Relaxed surfaces of WMg4Ta2O12 (R-3)

Miller indices refer to the conventional cell with roughly a = 5.1 Å, c = 27.0 Å. A slab's termination, or an adsorbate's site, needn't be the most stable one. Unless it was free, the lattice is the bulk crystal's, which may come from another functional.

A (0001) slab (8 Mg, 24 O, 4 Ta and 2 W atoms), relaxed in r2SCAN:
38
Lattice="5.0999 0 0 -2.5499 4.4166 0 0 0 32.3132" pbc="T T F"
Mg 0 0 8.147
O 3.23 0 8.357
O 0.934 1.619 8.357
O -1.615 2.798 8.357
Ta 0 2.944 9.291
Mg 2.55 1.472 9.582
O -0.697 1.402 10.556
O 1.684 3.112 10.556
O -0.988 4.319 10.556
W 0 0 11.678
O 3.519 0.132 12.763
O 0.905 1.303 12.763
O 3.226 2.981 12.763
Mg 0 2.944 13.566
Ta 2.55 1.472 14.072
O -0.885 1.624 14.973
O 1.586 2.838 14.973
O -0.701 4.371 14.973
Mg 0 0 15.889
Mg 0 2.944 16.424
O 3.513 0.106 17.34
O 0.885 1.321 17.34
O 3.251 2.99 17.34
Ta 2.55 1.472 18.241
Mg 0 0 18.747
O -0.905 1.641 19.55
O 1.581 2.813 19.55
O -0.676 4.38 19.55
W 0 2.944 20.635
O 0.697 1.543 21.757
O -1.562 3.042 21.757
O 0.866 4.249 21.757
Mg 2.55 1.472 22.731
Ta 0 0 23.022
O 1.615 0.147 23.956
O 4.165 1.325 23.956
O 1.87 2.945 23.956
Mg 0 2.944 24.166

A (1 0 -1 10) slab (20 Mg, 60 O, 10 Ta and 5 W atoms), relaxed in r2SCAN:
95
Lattice="5.0999 0 0 0 17.2403 0 0 0 28.0928" pbc="T T F"
O 1.57 16.346 7.326
O 4.209 0.113 7.937
Mg 0.023 15.555 8.223
O 1.086 13.853 8.423
Ta 2.52 17.03 8.671
O 1.879 1.566 8.809
O 3.82 10.23 8.77
Mg 5.055 1.559 8.897
O 3.366 15.014 9.029
W 2.369 13.481 9.581
O 4.24 3.115 9.729
O 1.904 11.69 9.656
O 3.239 7.715 10.031
Ta 2.733 9.542 10.047
Mg 5.095 11.121 10.053
O 0.941 16.606 10.06
O 1.675 4.233 10.427
O 4.168 12.93 10.404
O 0.833 9.286 10.466
O 3.672 0.509 10.576
Mg 2.57 2.346 10.563
Mg 2.639 5.915 10.765
Mg 5.034 7.56 10.956
O 1.625 14.091 11.095
Ta 0.051 3.763 11.228
O 4.494 5.58 11.26
O 0.744 1.778 11.42
O 3.552 10.299 11.551
W 0.013 17.182 11.619
O 4.405 15.422 11.878
O 1.548 6.882 12.133
O 0.72 11.667 12.226
Ta 5.019 13.375 12.201
O 3.443 3.285 12.408
Mg 2.538 14.988 12.631
O 1.627 16.777 12.681
O 4.198 7.893 12.788
Mg 5.077 9.78 12.85
O 0.958 4.216 13.087
Mg 2.54 11.246 13.067
O 3.397 13.103 13.102
O 4.219 0.528 13.26
Mg 5.097 5.999 13.296
O 1.828 9.318 13.576
Ta 2.529 7.533 13.662
O 0.938 14.124 13.666
O 3.2 5.586 13.877
W 2.55 3.772 14.046
O 1.9 1.957 14.216
Ta 2.571 0.01 14.431
O 4.161 10.659 14.427
O 3.272 15.465 14.517
Mg 0.002 1.544 14.797
O 0.881 7.015 14.833
O 4.142 3.328 15.005
O 1.702 11.68 14.991
Mg 2.559 13.538 15.026
Mg 0.023 15.004 15.243
O 0.902 16.89 15.305
O 3.473 8.006 15.412
Mg 2.562 9.795 15.461
O 1.656 4.258 15.685
Ta 0.08 11.408 15.892
O 4.38 13.116 15.867
O 3.552 0.661 15.96
O 0.695 9.361 16.215
W 5.087 7.601 16.474
O 1.548 14.485 16.542
O 4.356 5.765 16.673
O 0.606 1.963 16.833
Ta 5.049 3.78 16.865
O 3.475 10.692 16.998
Mg 0.066 17.224 17.137
Mg 2.461 1.628 17.328
Mg 2.53 5.197 17.529
O 1.428 7.034 17.517
O 4.267 15.497 17.627
O 3.425 3.31 17.665
O 0.932 11.853 17.689
O 4.159 8.178 18.033
Mg 0.005 13.662 18.04
Ta 2.367 15.242 18.045
O 1.861 17.068 18.061
O 0.86 4.428 18.364
O 3.196 13.093 18.437
W 2.731 11.303 18.512
O 1.734 9.769 19.064
Mg 0.045 5.984 19.195
O 3.221 5.977 19.284
O 1.28 14.553 19.322
Ta 2.58 7.753 19.422
O 4.014 10.931 19.669
Mg 5.077 9.228 19.87
O 0.891 7.43 20.156
O 3.53 8.437 20.767

A (10-17) slab (16 Mg, 48 O, 8 Ta and 4 W atoms), relaxed in r2SCAN:
76
Lattice="5.0999 0 0 -2.5499 13.6634 0 0 0 26.5113" pbc="T T F"
O 1.645 0.129 7.438
O 1.251 7.32 7.676
O -1.367 11.105 7.984
O 4.29 1.049 8.194
Mg 2.675 12.808 8.191
O 0.77 4.57 8.446
Mg 0.162 2.642 8.837
Ta 0.233 6.34 8.802
O -0.636 8.719 8.798
O 0.885 12.135 8.837
Ta 2.659 0.458 8.876
O 3.43 6.084 9.098
Mg 2.573 7.978 9.079
W -0.13 10.451 9.065
O 2 2.239 9.329
Mg 2.548 4.254 9.354
O 1.661 9.739 9.733
O -1.606 13.42 10.104
O 4.158 3.393 10.344
O 1.03 6.88 10.414
O -0.892 10.74 10.664
O 3.558 0.598 10.893
O 1.679 4.281 11.2
O 3.286 8.11 11.299
Mg 2.563 2.304 11.373
Mg 2.525 6.126 11.638
Ta 2.488 9.8 11.606
O 1.876 11.835 11.675
W 2.555 13.624 11.716
O 0.669 1.8 11.904
Ta -0.005 3.754 11.988
Mg -0.003 7.545 12.069
O -0.704 5.549 12.216
O 0.869 9.362 12.444
Mg 0.005 11.313 12.355
O -0.957 13.048 12.716
O 3.464 3.084 13.041
O -1.597 10.253 13.189
O 1.597 6.741 13.322
O 4.186 0.247 13.471
O 0.957 3.946 13.795
O -0.869 7.632 14.067
Mg -0.005 5.681 14.157
O 0.704 11.446 14.295
Mg 0.003 9.45 14.442
Ta 0.005 13.24 14.524
O 1.881 1.532 14.607
W 2.545 3.371 14.795
O 3.224 5.159 14.836
Ta 2.612 7.195 14.906
Mg 2.575 10.869 14.874
Mg -0.013 1.027 15.138
O 1.814 8.885 15.212
O -1.679 12.713 15.312
O 4.092 2.733 15.618
O 0.892 6.255 15.848
O -1.03 10.115 16.098
O 0.942 13.601 16.167
O 1.606 3.575 16.407
O 3.439 7.256 16.778
O 0.549 1.092 17.182
Mg 2.552 12.741 17.157
W 0.13 6.544 17.446
Mg 2.527 9.017 17.433
O 1.67 10.911 17.413
Ta -0.109 2.873 17.635
Mg 2.388 0.689 17.674
O -0.885 4.86 17.674
O 0.636 8.276 17.713
Ta -0.233 10.654 17.709
O -0.77 12.425 18.065
O 3.36 2.282 18.318
Mg 2.424 4.187 18.32
O 1.367 5.889 18.527
O -1.251 9.674 18.835
O 0.905 3.202 19.073

A (2 -1 -1 12) slab (28 Mg, 84 O, 14 Ta and 7 W atoms), relaxed in r2SCAN with the first 57 atoms held:
133
Lattice="8.8333 0 0 2.9444 13.5839 0 0 0 27.8708" pbc="T T F"
O 2.992 10.015 11.827
O 2.978 3.136 11.872
O 5.737 10.151 11.946
O 5.713 3.32 12.035
O 8.938 10.213 12
Mg 8.833 12.34 11.982
O 8.975 3.364 12.073
Ta 5.889 5.419 12.128
Mg 7.361 8.882 12.052
W 4.417 1.915 12.251
O 8.691 0.465 12.429
Ta 5.889 11.994 12.375
O 3.12 0.509 12.468
Mg 2.944 5.074 12.521
O 2.84 7.201 12.502
Mg 4.417 8.532 12.45
O 5.855 0.694 12.63
O 6.041 7.262 12.556
O 8.786 7.398 12.676
O 7.408 11.93 13.511
O 7.395 5.05 13.556
O 10.154 12.066 13.63
Mg 1.472 0.67 13.666
O 1.296 5.235 13.719
Mg 2.944 10.796 13.737
O 4.521 12.127 13.684
O 4.559 5.279 13.758
Ta 10.305 7.334 13.812
W 8.833 3.829 13.935
Ta 7.361 0.325 14.059
O 4.275 2.38 14.113
Mg 8.833 10.446 14.134
O 7.537 2.424 14.152
Mg 7.361 6.988 14.205
O 7.257 9.115 14.186
O 10.457 9.177 14.241
O 1.438 2.608 14.314
O 4.369 9.313 14.36
O 8.881 0.261 15.195
O 2.978 6.965 15.241
O 2.793 0.396 15.314
Mg 5.889 2.585 15.35
O 5.993 0.458 15.368
O 5.713 7.15 15.403
O 8.975 7.194 15.442
Mg 7.361 12.711 15.421
Ta 5.889 9.249 15.496
W 4.417 5.744 15.619
Ta 2.944 2.24 15.743
O 3.12 4.339 15.836
O 8.691 4.294 15.797
Mg 4.417 12.361 15.818
Mg 2.944 8.903 15.889
O 2.84 11.03 15.871
O 6.041 11.092 15.925
O 5.855 4.523 15.998
O 8.786 11.228 16.044
O 7.165 1.669 6.971
O 4.399 1.609 7.64
O 6.45 6.742 8.106
Ta 6.083 1.53 8.319
O 6.13 12.839 8.4
O 8.78 12.949 8.399
Mg 10.461 11.836 8.584
Mg 7.138 4.963 8.723
O 6.318 10.17 8.695
O 3.08 13.111 8.761
Mg 2.942 1.283 8.88
W 7.423 11.801 8.996
O 2.716 3.372 9.069
O 6.079 3.408 9.092
Ta 6.193 8.252 9.108
O 2.697 10.326 9.186
O 8.911 10.546 9.16
O 8.722 3.876 9.303
Mg 4.385 3.652 9.951
O 7.415 1.253 10.071
O 4.603 8.219 10.105
O 1.303 1.466 10.224
Ta 1.366 3.503 10.335
O 10.252 8.044 10.251
O 7.535 8.072 10.287
Mg 4.287 10.504 10.284
O 4.467 1.591 10.412
W 8.821 0.043 10.469
Mg 3.009 6.901 10.472
Ta 10.302 9.869 10.618
O 7.286 12.184 10.742
O 10.44 12.235 10.734
Mg 7.335 3.096 10.776
O 1.684 5.373 10.827
O 7.212 5.379 10.771
O 4.386 5.435 10.936
Mg 8.913 6.611 10.883
O 4.486 12.39 10.935
O 4.447 2.224 16.934
O 7.292 8.853 16.936
Mg 8.754 1.048 16.988
O 7.149 2.286 17.044
O 1.621 2.28 17.1
Mg 1.498 4.563 17.095
O 10.17 9.007 17.136
O 4.492 9.058 17.129
Ta 10.309 11.374 17.253
Mg 5.824 0.758 17.399
W 8.845 7.615 17.402
Ta 7.467 4.156 17.536
O 4.367 6.068 17.459
O 7.53 6.193 17.647
Mg 7.491 10.739 17.587
O 4.242 13.17 17.583
O 10.359 13.199 17.62
O 1.418 6.405 17.8
O 7.174 13.024 17.766
Mg 4.448 4.006 17.92
O 8.945 3.782 18.568
O 2.866 10.697 18.711
O 9.081 10.917 18.685
O 2.755 4.251 18.779
O 6.117 4.287 18.802
Ta 5.585 12.99 18.763
W 4.354 9.441 18.875
Mg 5.892 6.376 18.991
Mg 1.695 2.695 19.148
O 8.698 8.132 19.109
O 5.459 11.073 19.176
Mg 10.15 9.406 19.287
O 2.997 8.294 19.472
O 5.648 8.404 19.471
Ta 2.75 6.129 19.551
O 2.383 0.917 19.765
O 4.434 6.05 20.231
O 1.668 5.99 20.9
